Relaxed structures from a DFT study of an N vacancy near the interface of Si3N4 on Si(111)

They can include metastable forms and reference structures, such as a clean host or a free molecule. Learned potentials proposed many of the starting structures, and made any amorphous part.

A periodic cell (H25N82Si172, net moment 1 μB), relaxed in r2SCAN:
279
Lattice="11.5491 0 0 0 13.3358 0 -0.9832 0.6514 26.3475" pbc="T T T"
Si 1.594 3.378 0.476
Si 7.416 6.509 0.453
Si 11.114 6.672 0.494
Si 3.631 6.938 0.61
Si 1.781 10.12 0.648
Si 3.473 0.172 0.748
Si 11.21 0.298 0.719
Si 5.252 3.618 0.67
Si 5.698 10.214 0.713
Si 9.348 10.233 0.893
Si 9.329 3.366 0.99
Si 7.475 0.189 1.14
Si 1.638 5.686 1.166
Si 11.315 8.975 1.289
Si 7.49 8.859 1.367
Si 3.477 2.375 1.541
Si 5.444 5.755 1.549
Si 3.696 9.11 1.491
Si 1.56 12.361 1.454
Si 5.454 12.409 1.54
Si 7.238 2.482 1.599
Si 9.302 5.644 1.599
Si 11.314 2.399 1.705
Si 9.419 12.413 1.784
Si 1.672 5.691 3.66
Si 11.321 9.012 3.732
Si 7.456 8.983 3.777
Si 3.644 9.057 3.838
Si 1.626 12.386 3.836
Si 3.556 2.388 3.892
Si 7.383 2.42 3.936
Si 5.516 5.74 3.903
Si 9.346 5.706 3.934
Si 5.48 12.41 3.881
Si 11.306 2.379 4.014
Si 9.422 12.387 4.065
Si 1.694 7.904 4.537
Si 3.563 4.614 4.629
Si 11.317 4.627 4.646
Si 9.395 7.945 4.622
Si 7.418 11.248 4.593
Si 3.567 11.277 4.613
Si 1.671 1.249 4.725
Si 5.481 1.288 4.702
Si 9.328 1.302 4.736
Si 7.418 4.618 4.725
Si 5.535 7.952 4.677
Si 11.329 11.212 4.68
Si 1.696 7.905 6.93
Si -0.253 4.607 7.013
Si 3.588 4.597 7.017
Si 9.379 7.938 6.985
Si 5.523 7.953 7.029
Si -0.232 11.271 7.018
Si 3.591 11.278 6.955
Si 7.413 11.276 6.968
Si 1.68 1.268 7.075
Si 5.511 1.288 7.053
Si 9.338 1.281 7.086
Si 7.444 4.613 7.064
Si 1.69 10.142 7.712
Si 9.353 10.175 7.706
Si 1.654 3.506 7.844
Si -0.235 6.824 7.757
Si 3.607 6.806 7.797
Si 7.439 6.838 7.798
Si 5.498 10.185 7.795
Si -0.262 13.513 7.835
Si 3.61 13.471 7.799
Si 5.53 3.509 7.862
Si 9.362 3.494 7.863
Si 7.405 13.488 7.859
Si 1.693 10.176 10.034
Si 9.355 10.178 10.029
Si -0.228 6.814 10.104
Si 7.422 6.826 10.144
Si 3.634 13.463 10.132
Si 1.648 3.515 10.222
Si 5.571 3.508 10.248
Si 9.351 3.474 10.241
Si 3.632 6.781 10.167
Si 5.5 10.187 10.158
Si -0.253 13.55 10.207
Si 7.402 13.483 10.255
Si -0.249 9.075 10.709
Si 3.612 2.358 10.832
Si 3.562 9.021 10.829
Si 7.45 9.065 10.833
Si 9.361 5.734 10.872
Si 1.694 12.392 10.869
Si 9.374 12.366 10.88
Si 1.687 5.751 11.007
Si -0.276 2.439 11.119
Si 5.553 5.721 11.11
Si 5.476 12.36 11.111
Si 7.449 2.346 11.165
Si -0.27 9.082 12.996
Si 3.61 2.355 13.127
Si 3.483 9.046 13.142
Si 7.408 9.083 13.149
Si 9.363 5.805 13.191
Si 9.386 12.346 13.203
Si 1.675 12.453 13.205
Si 1.78 5.805 13.397
Si 7.476 2.307 13.646
Si -0.291 2.571 13.554
Si 5.602 5.734 13.557
Si 5.408 12.319 13.551
Si 9.372 8.048 13.87
Si -0.195 11.255 13.882
Si 1.67 1.365 14.025
Si 5.443 8.092 13.99
Si 7.456 11.246 14.02
Si 3.647 4.483 14.089
Si 1.536 8.063 14.068
Si -0.246 5.035 14.205
Si 3.392 11.126 14.162
Si 9.544 1.065 14.295
Si 5.321 1.214 14.333
Si 7.645 4.658 14.344
H 7.645 11.038 15.489
N 9.687 8.224 15.588
N 5.403 8.714 15.606
N 0.154 11.226 15.621
N 1.957 1.452 15.734
N 3.528 3.886 15.693
H 7.109 2.153 15.794
N -0.536 5.872 15.821
N 1.045 8.433 15.791
N 3.006 10.46 15.803
N 9.865 13.591 15.858
N 8.105 4.808 16.041
H 9.374 9.115 15.964
N 4.782 1.234 16.063
H 6.164 8.384 16.197
Si 3.344 2.245 16.308
Si -0.415 7.616 16.309
Si 1.337 10.11 16.314
H 1.541 0.774 16.379
Si 9.732 5.007 16.648
Si 4.316 9.585 16.609
H -0.279 3.175 16.679
Si -0.57 12.401 16.659
N 7.159 2.256 16.807
N 10.301 3.392 16.88
Si 8.785 13.373 17.2
Si 7.107 3.946 17.265
Si 4.02 4.399 17.286
N 7.065 13.021 17.252
Si 5.951 1.153 17.368
N 5.63 4.624 17.506
H 3.23 7.645 17.495
H 8.2 7.866 17.534
N 5.236 10.59 17.647
H 3.503 12.469 17.589
H 1.968 5.377 17.705
N 9.689 11.918 17.674
N 0.664 13.058 17.731
N 3.681 8.513 17.773
N 3.259 2.871 17.887
N 10.854 8.15 18.039
N 0.999 10.402 18.012
Si 6.634 11.512 18.019
N 2.907 5.511 18.065
H 0.318 0.556 18.202
N 9.589 5.808 18.168
Si 9.664 2.724 18.31
N 9.406 1.048 18.442
Si 9.287 7.434 18.402
N 7.872 10.373 18.533
N 3.219 12.164 18.516
N 8.18 3.615 18.644
Si 1.553 11.93 18.715
H 10.096 5.379 18.934
N 5.132 1.431 19.006
Si 0.112 9.324 19.03
Si 4.474 11.169 19.149
Si 9.272 11.216 19.147
H 0.171 3.517 19.216
Si 4.462 8.381 19.277
Si 3.76 2.55 19.448
N 6.153 8.137 19.368
H 7.347 1.054 19.536
N -0.588 2.901 19.48
N 5.902 12.078 19.456
Si 7.372 9.271 19.687
Si 3.087 5.559 19.777
Si 8.706 0.668 19.948
H 1.651 1.667 19.894
N 8.491 7.78 19.996
N 10.368 10.139 20.009
N 3.744 7.112 20.113
Si 7.793 4.195 20.169
N 4.16 9.828 20.233
Si 5.576 13.579 20.159
N 4.073 4.143 20.275
N 6.607 5.43 20.283
N 1.242 8.976 20.307
N 8.634 12.331 20.338
N 2.425 1.984 20.474
Si 6.836 7.028 20.47
N 1.483 11.941 20.452
N 1.577 6.105 20.644
Si 2.26 7.686 20.817
H 9.092 7.874 20.824
N 9.287 4.542 20.933
Si 10.358 3.163 21.046
N 9.158 1.819 21.164
N 6.779 3.255 21.225
Si 5.509 4.421 21.219
N 7.252 9.955 21.228
N 4.375 12.918 21.256
Si 1.385 10.439 21.366
N 6.542 0.677 21.551
Si 2.759 12.504 21.612
Si 7.817 11.552 21.749
Si 10.229 10.038 21.789
N 0.394 3.944 21.859
Si 7.589 1.966 21.961
Si 0.706 5.618 22.023
Si 3.831 9.696 21.991
N 6.529 7.374 22.144
Si 2.032 1.978 22.186
N 2.838 8.283 22.324
N 2.753 10.932 22.329
Si 9.402 5.053 22.524
N 0.194 10.19 22.513
N 10.69 6.202 22.554
Si 6.647 8.992 22.557
N 9.203 11.162 22.638
Si 5.497 13.13 22.558
N 9.517 8.652 22.71
N 2.411 13.691 22.733
N 5.184 4.998 22.855
N 5.126 9.61 23.043
N 6.597 11.934 23.024
N 0.538 1.858 23.169
N 3.279 2.709 23.241
N 8.036 5.516 23.329
N 9.899 3.579 23.359
N 1.665 6.113 23.413
Si 6.435 6.125 23.384
Si 0.035 3.453 23.478
N 7.766 1.904 23.66
Si 10.408 7.486 23.669
Si 2.089 7.764 23.784
Si 8.953 9.903 23.816
Si 3.277 1.082 23.997
Si 4.33 3.896 23.969
N 4.936 13.902 23.989
N 7.318 9.553 24.099
Si 5.991 10.688 24.074
Si 0.325 9.579 24.153
H 1.492 5.574 24.26
Si 6.307 1.54 24.548
Si 9.077 2.651 24.573
N 5.528 2.991 24.85
Si 0.56 1.671 24.879
N 10.27 9.966 24.895
Si 8.318 5.689 25.016
H 2.111 10.84 25.029
N 0.611 3.486 25.127
H 3.919 8.227 25.093
H 6.202 3.666 25.208
N 6.7 6.449 25.155
N 9.648 6.861 25.164
N 3.049 7.713 25.226
H 4.902 12.252 25.199
N 10.324 1.462 25.34
H 3.54 5.717 25.272
N 1.152 10.617 25.276
H 10.348 10.894 25.298
N 2.141 0.983 25.359
N 3.838 4.75 25.369
N 5.075 11.261 25.377
N 8.52 4.018 25.586
H 7.637 13.353 25.574
H 8.254 11.268 25.791
N 7.04 0.787 25.85

A periodic cell (H25N82Si172, charge -1), relaxed in r2SCAN:
279
Lattice="11.5491 0 0 0 13.3358 0 -0.9832 0.6514 26.3475" pbc="T T T"
Si 11.123 9.069 0.248
Si 11.133 6.651 0.324
Si 7.41 6.464 0.394
Si 3.474 6.813 0.567
Si 11.195 0.282 0.724
Si 1.524 3.332 0.69
Si 5.188 3.514 0.717
Si 5.517 10.162 0.677
Si 3.46 0.095 0.804
Si 9.134 10.226 0.778
Si 9.29 3.383 0.989
Si 7.487 0.148 1.125
Si 1.549 5.656 1.313
Si 7.338 8.815 1.345
Si 5.4 5.72 1.446
Si 3.453 9.026 1.432
Si 9.312 5.675 1.536
Si 5.455 12.364 1.539
Si 7.211 2.44 1.585
Si 1.224 9.943 1.612
Si 1.488 12.34 1.593
Si 3.418 2.307 1.68
Si 11.215 2.353 1.789
Si 9.429 12.354 1.772
Si 1.655 5.733 3.747
Si 7.508 9.016 3.744
Si 5.535 5.78 3.83
Si 3.72 9.055 3.803
Si 0.063 9.253 3.76
Si 7.406 2.459 3.928
Si 9.408 5.798 3.873
Si 5.514 12.435 3.885
Si 1.676 12.514 3.942
Si 3.593 2.43 3.99
Si 11.293 2.402 4.081
Si 9.454 12.404 4.064
Si 9.552 8.072 4.474
Si 3.596 4.676 4.642
Si 1.8 7.943 4.629
Si 3.601 11.292 4.611
Si 7.449 11.27 4.594
Si 5.522 1.315 4.734
Si 7.457 4.689 4.666
Si 11.308 4.659 4.683
Si 5.608 7.973 4.663
Si 1.695 1.346 4.821
Si 9.325 1.314 4.764
Si -0.156 11.351 4.803
Si 9.456 8.003 6.888
Si -0.252 4.635 7.039
Si 3.615 4.637 7.028
Si 7.467 4.657 7.021
Si 1.745 7.938 6.994
Si 5.559 7.977 7.018
Si 3.622 11.3 6.958
Si 7.438 11.298 6.973
Si 1.695 1.315 7.149
Si 5.541 1.309 7.077
Si 9.341 1.298 7.114
Si -0.208 11.335 7.114
Si 7.503 6.887 7.746
Si 9.376 10.201 7.718
Si 3.656 6.835 7.829
Si -0.211 6.86 7.757
Si 1.722 10.18 7.751
Si 5.525 10.205 7.801
Si 3.633 13.494 7.817
Si -0.25 0.233 7.901
Si 5.559 3.544 7.855
Si 9.361 3.522 7.866
Si 1.673 3.558 7.87
Si 7.419 13.5 7.891
Si 9.361 10.185 10.04
Si -0.221 6.838 10.105
Si 7.449 6.853 10.111
Si 1.713 10.202 10.068
Si 1.657 3.545 10.241
Si 5.585 3.527 10.244
Si 9.349 3.493 10.244
Si 3.653 6.802 10.187
Si 5.515 10.203 10.167
Si 3.648 13.479 10.15
Si 7.41 13.491 10.28
Si -0.246 13.577 10.256
Si -0.236 9.094 10.72
Si 3.622 2.381 10.84
Si 9.369 5.754 10.872
Si 3.58 9.04 10.854
Si 7.457 9.074 10.851
Si 1.708 12.416 10.903
Si 9.381 12.371 10.893
Si 1.697 5.779 11.017
Si -0.273 2.469 11.134
Si 5.576 5.74 11.099
Si 5.484 12.369 11.136
Si 7.452 2.36 11.173
Si -0.273 9.083 13.005
Si 3.593 2.359 13.138
Si 9.348 5.81 13.189
Si 3.484 9.046 13.165
Si 7.393 9.078 13.171
Si 9.385 12.341 13.21
Si 1.681 12.455 13.237
Si 1.765 5.812 13.405
Si 5.585 5.733 13.544
Si 7.459 2.309 13.647
Si -0.307 2.581 13.559
Si 5.404 12.315 13.576
Si 9.366 8.052 13.878
Si -0.194 11.252 13.891
Si 1.651 1.372 14.041
Si 5.431 8.079 14.021
Si 7.456 11.244 14.032
Si 3.623 4.486 14.103
Si 1.53 8.063 14.081
Si -0.265 5.033 14.206
Si 3.393 11.115 14.199
Si 9.525 1.068 14.289
Si 5.29 1.212 14.346
Si 7.614 4.667 14.329
H 7.649 11.025 15.498
N 9.686 8.226 15.592
N 0.155 11.214 15.627
N 3.482 3.899 15.711
N 5.359 8.632 15.66
N 1.919 1.472 15.753
H 7.008 2.165 15.764
N -0.567 5.862 15.819
N 1.037 8.42 15.802
N 3.001 10.431 15.83
N 9.832 13.554 15.833
N 8.034 4.85 16.026
H 9.36 9.107 15.98
N 4.736 1.232 16.072
Si 3.311 2.257 16.332
Si -0.425 7.605 16.318
H 6.069 8.225 16.268
Si 1.328 10.096 16.333
H 1.517 0.775 16.385
H -0.407 3.137 16.605
Si 9.673 5.002 16.615
N 10.153 3.343 16.703
Si 4.288 9.533 16.66
Si -0.59 12.385 16.655
N 7.092 2.272 16.774
Si 7.038 3.967 17.238
N 7.003 12.985 17.228
Si 8.729 13.293 17.151
Si 3.977 4.419 17.304
Si 5.916 1.147 17.373
N 5.583 4.672 17.49
H 8.219 7.841 17.532
H 3.215 7.599 17.564
N 9.652 11.863 17.628
H 3.526 12.401 17.551
N 5.202 10.547 17.688
N 0.629 13.051 17.73
H 1.965 5.489 17.777
N 3.643 8.482 17.836
N 3.244 2.883 17.914
N 10.856 8.124 18.045
N 0.995 10.395 18.026
Si 6.59 11.483 18.033
N 2.922 5.552 18.107
H 0.313 0.567 18.19
Si 9.528 2.67 18.155
N 9.578 5.768 18.157
N 9.289 1.002 18.371
Si 9.292 7.396 18.413
N 7.83 10.333 18.513
N 3.222 12.158 18.488
N 8.1 3.597 18.6
Si 1.558 11.944 18.706
N 5.132 1.427 19.022
H 0.043 3.512 18.955
H 9.957 5.274 18.957
Si 0.095 9.319 19.04
Si 9.233 11.176 19.111
N -0.671 2.844 19.217
Si 4.443 11.153 19.185
N 6.118 8.091 19.381
Si 4.421 8.371 19.352
H 7.287 0.985 19.522
Si 3.762 2.541 19.473
N 5.88 12.062 19.478
Si 7.342 9.228 19.675
Si 3.101 5.583 19.823
Si 8.668 0.617 19.91
H 1.606 1.909 19.945
N 8.482 7.746 19.988
N 10.338 10.13 19.968
Si 7.745 4.13 20.156
Si 5.629 13.585 20.183
N 4.069 4.146 20.291
N 6.587 5.383 20.293
N 3.701 7.149 20.259
N 4.126 9.819 20.286
N 8.602 12.285 20.294
N 1.169 8.993 20.375
N 1.534 11.982 20.43
N 2.455 1.932 20.507
Si 6.836 6.98 20.464
N 1.567 6.078 20.606
Si 10.375 3.096 20.819
H 9.086 7.836 20.818
N 9.242 4.42 20.895
Si 2.161 7.673 20.936
N 9.185 1.762 21.093
N 6.747 3.181 21.223
N 7.222 9.917 21.211
Si 5.502 4.383 21.253
N 4.406 13.001 21.291
Si 1.385 10.508 21.363
N 6.647 0.601 21.59
N 0.224 3.732 21.559
Si 2.794 12.546 21.614
Si 10.229 10.086 21.743
Si 7.755 11.53 21.727
Si 0.61 5.353 21.785
Si 7.661 1.944 21.968
N 6.574 7.332 22.132
Si 3.761 9.644 22.067
Si 2.103 1.976 22.233
N 10.708 6.215 22.277
N 2.768 10.966 22.322
Si 9.488 4.994 22.464
N 2.591 8.319 22.474
Si 6.632 8.948 22.541
N 0.134 10.523 22.47
N 9.145 11.138 22.599
Si 5.531 13.133 22.603
N 9.713 8.678 22.703
N 2.418 13.67 22.794
N 5.202 4.994 22.88
N 6.54 11.852 23.028
N 5.102 9.508 23.06
N 3.437 2.637 23.219
N 0.729 2.07 23.297
N 1.373 5.038 23.297
N 8.084 5.438 23.256
Si 6.508 6.083 23.361
N 10.102 3.758 23.529
Si -0.838 7.45 23.491
Si 0.295 3.71 23.567
N 7.907 1.939 23.658
Si 8.99 9.876 23.782
Si 3.338 1.058 24.043
Si 4.397 3.844 23.984
Si 1.636 8.255 23.972
N 5.025 13.919 24.045
H 1.54 5.686 24.051
N 7.347 9.498 24.066
Si 5.963 10.605 24.084
Si 0.182 10.777 24.184
Si 6.425 1.593 24.549
Si 9.237 2.719 24.582
H 0.396 12.182 24.569
N 5.707 3.077 24.823
H 3.184 6.651 24.836
N 1.448 9.782 24.772
Si 8.461 5.668 24.911
N 10.252 10.158 24.911
H 2.332 10.259 24.924
Si 0.643 1.778 24.975
N 9.845 6.792 24.98
H 6.429 3.749 25.08
N 6.818 6.429 25.115
N 2.569 7.393 25.157
H 4.938 12.21 25.207
N 2.216 0.985 25.424
N 10.392 1.474 25.371
N 0.669 3.468 25.395
H 2.658 4.492 25.358
N 3.678 4.515 25.397
N 4.993 11.198 25.354
N 8.563 4.038 25.609
H 7.712 13.38 25.578
H 7.86 11.39 25.745
N 7.12 0.817 25.86

A periodic cell (H25N82Si172, charge +1), relaxed in r2SCAN:
279
Lattice="11.5491 0 0 0 13.3358 0 -0.9832 0.6514 26.3475" pbc="T T T"
Si 1.596 3.367 0.479
Si 7.433 6.512 0.457
Si 11.133 6.683 0.518
Si 3.617 6.899 0.636
Si 1.782 10.086 0.641
Si 11.217 0.289 0.722
Si 5.274 3.593 0.695
Si 5.695 10.203 0.719
Si 3.482 0.163 0.758
Si 9.323 10.23 0.925
Si 9.341 3.372 0.988
Si 7.486 0.175 1.144
Si 1.631 5.664 1.194
Si 11.304 8.98 1.315
Si 7.479 8.848 1.39
Si 1.569 12.342 1.441
Si 3.479 2.367 1.547
Si 5.463 5.74 1.547
Si 3.698 9.086 1.488
Si 5.461 12.4 1.545
Si 7.259 2.468 1.605
Si 9.311 5.645 1.607
Si 11.317 2.389 1.71
Si 9.426 12.41 1.802
Si 1.679 5.681 3.681
Si 11.324 9.008 3.75
Si 3.644 9.045 3.841
Si 7.452 8.977 3.795
Si 1.63 12.371 3.831
Si 3.56 2.381 3.898
Si 7.392 2.413 3.943
Si 5.518 5.736 3.907
Si 9.355 5.703 3.942
Si 5.485 12.403 3.886
Si 11.311 2.373 4.02
Si 9.426 12.385 4.081
Si 1.696 7.896 4.547
Si 3.571 4.605 4.638
Si 9.395 7.94 4.631
Si 7.421 11.244 4.602
Si 3.571 11.269 4.611
Si 1.675 1.238 4.722
Si 5.487 1.282 4.704
Si 9.334 1.299 4.747
Si 7.424 4.614 4.725
Si 11.321 4.618 4.656
Si 5.534 7.945 4.686
Si 11.333 11.208 4.689
Si 1.698 7.902 6.939
Si -0.251 4.602 7.021
Si 3.592 4.592 7.024
Si 5.521 7.949 7.037
Si 9.38 7.935 6.992
Si -0.229 11.268 7.026
Si 3.592 11.272 6.955
Si 7.415 11.273 6.976
Si 1.683 1.26 7.074
Si 5.514 1.284 7.055
Si 9.341 1.278 7.095
Si 7.446 4.611 7.065
Si 1.692 10.139 7.717
Si 9.355 10.171 7.71
Si 1.657 3.499 7.844
Si -0.233 6.82 7.761
Si 3.608 6.801 7.803
Si 7.44 6.835 7.8
Si 5.499 10.182 7.798
Si -0.259 13.509 7.839
Si 3.612 13.466 7.798
Si 5.534 3.505 7.864
Si 9.363 3.492 7.867
Si 7.407 13.485 7.864
Si 1.693 10.175 10.039
Si 9.355 10.176 10.032
Si -0.228 6.812 10.108
Si 7.421 6.826 10.146
Si 3.635 13.461 10.132
Si 1.65 3.512 10.222
Si 9.35 3.474 10.244
Si 3.632 6.779 10.171
Si 5.499 10.186 10.162
Si -0.252 13.548 10.209
Si 5.572 3.506 10.25
Si 7.402 13.482 10.259
Si -0.249 9.073 10.71
Si 3.613 2.357 10.832
Si 3.562 9.02 10.831
Si 7.449 9.064 10.835
Si 9.36 5.734 10.873
Si 1.695 12.392 10.871
Si 9.374 12.364 10.878
Si 1.687 5.749 11.006
Si -0.275 2.438 11.116
Si 5.553 5.72 11.11
Si 5.476 12.359 11.113
Si 7.449 2.345 11.166
Si -0.273 9.082 12.997
Si 3.608 2.356 13.128
Si 3.481 9.048 13.143
Si 9.36 5.806 13.191
Si 7.404 9.085 13.152
Si 9.382 12.346 13.201
Si 1.673 12.457 13.207
Si 1.781 5.806 13.395
Si -0.293 2.573 13.549
Si 7.472 2.31 13.645
Si 5.6 5.736 13.556
Si 5.406 12.321 13.554
Si 9.368 8.049 13.869
Si -0.198 11.257 13.878
Si 1.667 1.369 14.026
Si 5.44 8.093 13.99
Si 7.454 11.248 14.023
Si 3.647 4.486 14.088
Si 1.534 8.064 14.066
Si -0.246 5.036 14.197
Si 3.39 11.13 14.16
Si 9.539 1.07 14.285
Si 5.318 1.217 14.333
Si 7.639 4.661 14.343
H 7.643 11.04 15.493
N 9.683 8.226 15.59
N 5.393 8.708 15.612
N 0.147 11.227 15.621
N 1.951 1.462 15.737
N 3.532 3.891 15.696
H 7.109 2.166 15.798
N -0.536 5.875 15.816
N 1.043 8.435 15.793
N 3 10.465 15.805
N 9.857 13.596 15.851
N 8.097 4.816 16.043
H 9.379 9.124 15.958
N 4.776 1.239 16.067
H 6.153 8.376 16.203
Si 3.339 2.251 16.311
Si -0.418 7.617 16.3
Si 1.331 10.113 16.31
H 1.534 0.783 16.379
H -0.292 3.17 16.649
Si 9.728 5.013 16.634
Si 4.305 9.585 16.604
Si -0.58 12.407 16.647
N 7.157 2.264 16.813
N 10.293 3.396 16.862
Si 8.775 13.377 17.189
Si 7.108 3.954 17.271
Si 4.027 4.402 17.283
N 7.054 13.026 17.254
Si 5.947 1.161 17.365
N 5.632 4.63 17.525
H 3.224 7.643 17.487
H 8.184 7.865 17.528
H 3.497 12.481 17.586
H 1.981 5.397 17.704
N 5.224 10.587 17.652
N 9.678 11.921 17.662
N 0.651 13.065 17.725
N 3.663 8.516 17.772
N 3.257 2.878 17.894
N 10.847 8.158 18.04
N 0.998 10.407 18.016
Si 6.622 11.515 18.012
N 2.921 5.52 18.065
H 0.308 0.565 18.193
N 9.588 5.813 18.158
Si 9.66 2.726 18.291
N 9.399 1.052 18.431
Si 9.28 7.437 18.387
N 7.859 10.373 18.522
N 3.211 12.177 18.513
N 8.186 3.621 18.651
Si 1.544 11.944 18.705
H 10.148 5.407 18.9
N 5.134 1.437 19.012
Si 0.091 9.341 19.021
Si 4.461 11.177 19.142
Si 9.253 11.225 19.131
H 0.168 3.522 19.182
Si 4.45 8.384 19.269
Si 3.766 2.553 19.45
N 6.137 8.128 19.362
H 7.34 1.074 19.542
N -0.585 2.903 19.455
N 5.895 12.076 19.46
Si 7.354 9.267 19.668
Si 3.105 5.559 19.77
Si 8.701 0.677 19.936
H 1.639 1.729 19.901
N 8.482 7.787 19.986
N 10.352 10.155 20.002
N 3.72 7.13 20.126
Si 7.817 4.205 20.178
N 4.135 9.83 20.229
Si 5.58 13.584 20.159
N 4.082 4.152 20.287
N 6.618 5.429 20.285
N 1.202 8.997 20.332
N 8.61 12.337 20.318
N 1.476 11.964 20.447
N 2.434 1.981 20.485
Si 6.837 7.027 20.462
N 1.565 6.096 20.619
Si 2.21 7.689 20.776
H 9.088 7.883 20.808
N 9.318 4.568 20.94
Si 10.365 3.165 21.018
N 9.168 1.826 21.155
N 6.802 3.263 21.239
Si 5.528 4.422 21.226
N 7.212 9.949 21.209
N 4.371 12.928 21.254
Si 1.349 10.482 21.364
N 6.549 0.674 21.559
Si 2.757 12.516 21.606
Si 7.765 11.557 21.713
N 0.381 3.906 21.837
Si 10.201 10.066 21.771
Si 7.605 1.965 21.968
Si 0.736 5.555 21.99
Si 3.806 9.71 21.971
N 6.523 7.368 22.135
Si 2.048 1.967 22.195
N 2.78 8.268 22.326
N 2.727 10.932 22.325
Si 9.458 5.075 22.533
Si 6.602 8.987 22.533
N 0.157 10.28 22.521
N -0.756 6.21 22.612
N 9.145 11.159 22.603
Si 5.486 13.138 22.56
N 9.568 8.668 22.739
N 2.426 13.684 22.75
N 5.214 5.003 22.871
N 5.077 9.583 23.037
N 6.553 11.91 23.008
N 0.552 1.844 23.176
N 3.294 2.709 23.254
N 8.096 5.569 23.326
N 9.908 3.589 23.366
N 1.816 5.881 23.375
Si 6.48 6.13 23.388
Si 0.033 3.43 23.473
N 7.786 1.899 23.667
Si 2.407 7.413 23.694
Si 10.512 7.534 23.696
Si 8.888 9.914 23.786
Si 3.289 1.081 24.013
Si 4.366 3.883 23.977
N 4.946 13.899 24
N 7.272 9.535 24.076
Si 5.95 10.673 24.062
H 1.706 5.291 24.203
Si 0.124 9.715 24.158
Si 6.329 1.525 24.555
Si 9.09 2.664 24.579
Si 0.574 1.67 24.89
N 5.555 2.978 24.857
N 10.147 10.091 24.913
H 2.059 10.817 24.931
Si 8.374 5.725 25.016
N 0.629 3.491 25.118
H 3.649 8.573 25.117
H 6.225 3.654 25.223
N 6.745 6.463 25.156
N 9.717 6.901 25.165
N 3.017 7.776 25.207
H 4.869 12.229 25.198
N 10.337 1.469 25.344
H 3.715 5.737 25.315
N 1.144 10.523 25.255
H 10.181 11.014 25.329
N 2.151 0.979 25.368
N 3.87 4.742 25.384
N 5.034 11.234 25.368
N 8.546 4.046 25.582
H 7.661 13.338 25.586
H 8.166 11.268 25.831
N 7.055 0.768 25.855
